Relaxed crystal structures

Ca2Ga2I (P63/mmc), relaxed in r2SCAN+rVV10:
{"group": "P6_3/mmc", "cell": {"a": 4.267, "c": 16.971}, "sites": [["Ca", "4e", 0, 0, 0.1163], ["Ga", "4f", "1/3", "2/3", 0.5116], ["I", "2c", "1/3", "2/3", 0.25]]}

Ba2Ga2I (P63/mmc), relaxed in r2SCAN+rVV10:
{"group": "P6_3/mmc", "cell": {"a": 4.49, "c": 19.426}, "sites": [["Ba", "4e", 0, 0, 0.1188], ["Ga", "4f", "1/3", "2/3", 0.4965], ["I", "2c", "1/3", "2/3", 0.25]]}

Ba2Ga2Se (R-3m), relaxed in r2SCAN+rVV10:
{"group": "R-3m", "cell": {"a": 4.473, "c": 27.096}, "sites": [["Ba", "6c", 0, 0, 0.0936], ["Ga", "6c", 0, 0, 0.3334], ["Se", "3b", 0, 0, 0.5]]}

Y2Ga2I (P63/mmc), relaxed in r2SCAN+rVV10:
{"group": "P6_3/mmc", "cell": {"a": 4.152, "c": 16.314}, "sites": [["Y", "4e", 0, 0, 0.1175], ["Ga", "4f", "1/3", "2/3", 0.5126], ["I", "2c", "1/3", "2/3", 0.25]]}

Ba2Ga2Se (R-3m), relaxed in r2SCAN+rVV10:
{"group": "R-3m", "cell": {"a": 4.47, "c": 54.33}, "sites": [["Ba", "3a", 0, 0, 0], ["Ba", "6c", 0, 0, 0.0936], ["Ba", "3b", 0, 0, 0.5], ["Ga", "6c", 0, 0, 0.3799], ["Ga", "6c", 0, 0, 0.2868], ["Se", "6c", 0, 0, 0.2033]]}

Sr2Ga2Se (R-3m), relaxed in r2SCAN+rVV10:
{"group": "R-3m", "cell": {"a": 4.328, "c": 50.505}, "sites": [["Sr", "3a", 0, 0, 0], ["Sr", "6c", 0, 0, 0.0939], ["Sr", "3b", 0, 0, 0.5], ["Ga", "6c", 0, 0, 0.3805], ["Ga", "6c", 0, 0, 0.2871], ["Se", "6c", 0, 0, 0.2029]]}

La2Ga2P (R-3m), relaxed in r2SCAN+rVV10:
{"group": "R-3m", "cell": {"a": 4.272, "c": 47.817}, "sites": [["La", "3a", 0, 0, 0], ["La", "6c", 0, 0, 0.0955], ["La", "3b", 0, 0, 0.5], ["Ga", "6c", 0, 0, 0.3806], ["Ga", "6c", 0, 0, 0.2883], ["P", "6c", 0, 0, 0.2034]]}
